Relaxed structures: P213 PtAl(100) on Fm-3m NdTe(100)

4 cells of PtAl(100) on 5 of NdTe(100), with [001] along [01-3]; the film is strained by +2.9% and +2.9% in the plane and −2.3% along its normal. The learned potential PET-MAD placed the film on the substrate, for up to three pairs of terminations. DFT then relaxed up to 6 Å on each side of the interface, with the rest of the substrate held and the rest of the film rigid, and the same atoms of each slab alone.

The interface (40 Al, 20 Nd, 40 Pt and 20 Te atoms), relaxed in r2SCAN+rVV10:
120
Lattice="4.4823 8.9645 0 -8.9645 4.4823 0 0 0 38.4" pbc="T T F"
Te -8.961 4.481 7.562
Te -4.478 4.481 7.562
Te 0.004 4.481 7.562
Te -4.478 8.964 7.562
Te 0.004 8.964 7.562
Nd -2.237 2.242 8.015
Nd -6.719 6.724 8.015
Nd -2.237 6.724 8.015
Nd 2.246 6.724 8.015
Nd -2.237 11.206 8.015
Nd -4.482 4.479 10.928
Nd 0 4.479 10.928
Nd -4.482 8.961 10.928
Nd 0 8.961 10.928
Nd -4.482 13.443 10.928
Te -2.24 2.238 11.109
Te -6.722 6.72 11.109
Te -2.24 6.72 11.109
Te 2.242 6.72 11.109
Te -2.24 11.202 11.109
Te -0.002 4.499 14.25
Nd -6.745 6.731 14.215
Nd -2.231 6.735 14.226
Nd 2.242 6.736 14.196
Nd -2.247 11.211 14.208
Te -0.01 0.01 14.27
Nd -2.238 2.261 14.279
Te -4.489 4.496 14.316
Te -4.489 8.967 14.264
Te 0.007 8.981 14.294
Te -2.257 6.709 17.344
Te 2.329 6.806 17.341
Te -6.852 6.852 17.336
Te -2.26 11.143 17.321
Te -2.217 2.344 17.515
Nd -4.701 4.483 17.845
Nd -4.474 8.938 17.899
Nd 0.096 8.995 18.256
Nd -8.877 4.5 18.362
Nd 0.051 4.734 18.518
Pt -2.129 2.557 20.395
Pt -6.65 4.742 20.518
Al 2.522 6.719 20.5
Pt -0.101 7.02 20.534
Al -2.002 8.944 20.649
Pt -4.585 9.261 20.61
Al 0.457 2.253 20.669
Al -4.076 4.474 20.789
Al -5.6 6.977 21.243
Pt 3.761 8.855 21.217
Al -3.334 11.455 21.215
Pt 1.549 4.487 21.303
Al 1.162 9.223 21.308
Pt -0.679 11.083 21.273
Al -1.16 4.73 21.407
Pt -2.938 6.677 21.452
Al -1.363 1.973 22.826
Al -5.856 4.174 22.904
Pt -7.662 6.186 22.928
Al 0.863 6.489 22.883
Pt -0.963 8.483 22.94
Al -3.629 8.706 22.95
Pt -5.479 10.744 22.91
Pt -3.168 3.903 22.991
Pt -0.246 4.224 23.745
Pt -4.793 6.466 23.745
Al -6.555 8.455 23.709
Pt 1.982 8.738 23.722
Al 0.146 10.67 23.717
Pt -2.535 10.966 23.713
Al -4.328 12.929 23.697
Al -2.067 6.191 23.751
Al 0.374 2.137 25.261
Pt -2.241 2.383 25.259
Al -4.108 4.384 25.274
Pt -6.738 4.636 25.261
Al 2.615 6.639 25.264
Pt -0.01 6.899 25.257
Al -1.869 8.883 25.275
Pt -4.509 9.153 25.275
Pt 1.534 4.369 26.111
Al -1.139 4.665 26.104
Pt -2.948 6.611 26.111
Al -5.621 6.906 26.104
Pt 3.776 8.852 26.111
Al 1.103 9.147 26.104
Pt -0.707 11.093 26.111
Al -3.38 11.388 26.104
Al -1.378 1.965 27.616
Pt -3.225 3.948 27.598
Al -5.86 4.206 27.616
Pt -7.707 6.189 27.598
Al 0.863 6.447 27.616
Pt -0.984 8.43 27.598
Al -3.619 8.688 27.616
Pt -5.466 10.671 27.598
Pt -0.284 4.193 28.408
Pt -4.766 6.434 28.408
Pt 1.957 8.675 28.408
Pt -2.525 10.916 28.408
Al -2.035 6.169 28.451
Al -6.517 8.41 28.451
Al 0.206 10.652 28.451
Al -4.276 12.893 28.451
Pt -2.196 2.397 29.993
Pt -6.678 4.638 29.993
Pt 0.045 6.88 29.993
Pt -4.437 9.121 29.993
Al 0.426 2.092 30.085
Al -4.056 4.333 30.085
Al 2.668 6.574 30.085
Al -1.815 8.815 30.085
Pt 1.518 4.312 30.691
Al -1.172 4.703 30.74
Pt -2.964 6.553 30.691
Al -5.655 6.944 30.74
Pt 3.759 8.794 30.691
Al 1.069 9.185 30.74
Pt -0.723 11.035 30.691
Al -3.413 11.426 30.74

The strained slab of P213 PtAl(100) alone (40 Al and 40 Pt atoms), relaxed in r2SCAN+rVV10:
80
Lattice="4.4823 8.9645 0 -8.9645 4.4823 0 0 0 24" pbc="T T F"
Al 0.287 2.167 6.966
Pt -2.253 2.466 7.021
Al -4.195 4.407 6.966
Pt -6.735 4.706 7.021
Al 2.529 6.649 6.966
Pt -0.012 6.948 7.021
Al -1.954 8.89 6.966
Pt -4.494 9.189 7.021
Al -1.114 4.699 7.579
Al -5.596 6.94 7.579
Al 1.127 9.181 7.579
Al -3.355 11.422 7.579
Pt 1.536 4.351 7.689
Pt -2.946 6.593 7.689
Pt 3.778 8.834 7.689
Pt -0.705 11.075 7.689
Al -1.365 1.966 9.249
Al -5.847 4.207 9.249
Al 0.876 6.448 9.249
Al -3.606 8.689 9.249
Pt -3.219 4.004 9.274
Pt -7.701 6.245 9.274
Pt -0.978 8.486 9.274
Pt -5.46 10.727 9.274
Al -2.084 6.207 10.045
Al -6.566 8.448 10.045
Al 0.157 10.689 10.045
Al -4.325 12.93 10.045
Pt -0.303 4.258 10.065
Pt -4.786 6.499 10.065
Pt 1.938 8.74 10.065
Pt -2.545 10.981 10.065
Al 0.365 2.178 11.593
Pt -2.268 2.441 11.585
Al -4.117 4.419 11.593
Pt -6.75 4.682 11.585
Al 2.607 6.66 11.593
Pt -0.027 6.923 11.585
Al -1.876 8.901 11.593
Pt -4.509 9.164 11.585
Pt 1.518 4.4 12.435
Al -1.155 4.695 12.429
Pt -2.964 6.641 12.435
Al -5.638 6.936 12.429
Pt 3.759 8.882 12.435
Al 1.086 9.178 12.429
Pt -0.723 11.123 12.435
Al -3.396 11.419 12.429
Al -1.394 1.995 13.94
Pt -3.241 3.978 13.923
Al -5.877 4.236 13.94
Pt -7.723 6.219 13.923
Al 0.847 6.477 13.94
Pt -1 8.46 13.923
Al -3.636 8.719 13.94
Pt -5.482 10.701 13.923
Pt -0.3 4.223 14.732
Pt -4.783 6.464 14.732
Pt 1.941 8.706 14.732
Pt -2.542 10.947 14.732
Al -2.051 6.2 14.776
Al -6.534 8.441 14.776
Al 0.19 10.682 14.776
Al -4.292 12.923 14.776
Pt -2.212 2.428 16.317
Pt -6.695 4.669 16.317
Pt 0.029 6.91 16.317
Pt -4.454 9.151 16.317
Al 0.41 2.123 16.409
Al -4.072 4.364 16.409
Al 2.651 6.605 16.409
Al -1.831 8.846 16.409
Pt 1.501 4.342 17.015
Pt -2.981 6.583 17.015
Pt 3.743 8.824 17.015
Pt -0.74 11.066 17.015
Al -1.189 4.733 17.064
Al -5.671 6.974 17.064
Al 1.052 9.216 17.064
Al -3.43 11.457 17.064
